Relaxed crystal structures

CrNi4 (I4/m), relaxed in r2SCAN:
{"group": "I4/m", "cell": {"a": 5.565, "c": 3.491}, "sites": [["Cr", "2a", 0, 0, 0], ["Ni", "8h", 0.1982, 0.4007, 0]]}

Co8Pt3 (C2/m), relaxed in r2SCAN:
{"group": "C2/m", "cell": {"a": 8.157, "b": 3.668, "c": 9.324, "beta": 105.6}, "sites": [["Co", "4i", 0.1828, 0, 0.2718], ["Co", "4i", 0.2728, 0, 0.9107], ["Co", "4i", 0.3563, 0, 0.5462], ["Co", "4i", 0.4542, 0, 0.1807], ["Pt", "2a", 0, 0, 0], ["Pt", "4i", 0.0915, 0, 0.6413]]}

Co8Pt3 (I4/mmm), relaxed in r2SCAN:
{"group": "I4/mmm", "cell": {"a": 2.644, "c": 38.444}, "sites": [["Pt", "2a", 0, 0, 0], ["Co", "4e", 0, 0, 0.0904], ["Pt", "4e", 0, 0, 0.1805], ["Co", "4e", 0, 0, 0.2705], ["Co", "4e", 0, 0, 0.3684], ["Co", "4e", 0, 0, 0.451]]}

Pd8In (I4/mmm), relaxed in r2SCAN:
{"group": "I4/mmm", "cell": {"a": 8.398, "c": 3.918}, "sites": [["Pd", "8h", 0.3324, 0.3324, 0], ["Pd", "8i", 0.3346, 0, 0], ["In", "2a", 0, 0, 0]]}

Zr5Bi (Cmmm), relaxed in r2SCAN:
{"group": "Cmmm", "cell": {"a": 4.455, "b": 14.46, "c": 4.344}, "sites": [["Zr", "2a", 0, 0, 0], ["Zr", "4i", 0, 0.3296, 0], ["Zr", "4j", 0, 0.17, 0.5], ["Bi", "2c", 0.5, 0, 0.5]]}

Zr5Bi (R32), relaxed in r2SCAN:
{"group": "R32", "cell": {"a": 5.675, "c": 15.148}, "sites": [["Bi", "3a", 0, 0, 0], ["Zr", "6c", 0, 0, 0.3496], ["Zr", "9e", 0.3925, 0, 0.5]]}

Zr5Bi (P21/m), no spin, relaxed in r2SCAN:
{"group": "P2_1/m", "cell": {"a": 6.225, "b": 5.264, "c": 9.394, "beta": 114.61}, "sites": [["Bi", "2e", 0.1696, 0.25, 0.8976], ["Zr", "2e", 0.6754, 0.25, 0.915], ["Zr", "2e", 0.1467, 0.25, 0.241], ["Zr", "2e", 0.6419, 0.25, 0.2474], ["Zr", "2e", 0.1103, 0.25, 0.5569], ["Zr", "2e", 0.6091, 0.25, 0.5647]]}

Zr3Bi (P63/mmc), no spin, relaxed in r2SCAN:
{"group": "P6_3/mmc", "cell": {"a": 6.344, "c": 5.275}, "sites": [["Bi", "2c", "1/3", "2/3", 0.25], ["Zr", "6h", 0.836, 0.672, 0.25]]}

Nb3Al2 (P4/mbm), relaxed in r2SCAN:
{"group": "P4/mbm", "cell": {"a": 6.999, "c": 3.493}, "sites": [["Nb", "2a", 0, 0, 0], ["Nb", "4h", 0.1746, 0.6746, 0.5], ["Al", "4g", 0.3744, 0.8744, 0]]}

Nb3Al2 (I4/mmm), relaxed in r2SCAN:
{"group": "I4/mmm", "cell": {"a": 3.465, "c": 14.271}, "sites": [["Nb", "2a", 0, 0, 0], ["Nb", "4e", 0, 0, 0.1972], ["Al", "4e", 0, 0, 0.401]]}
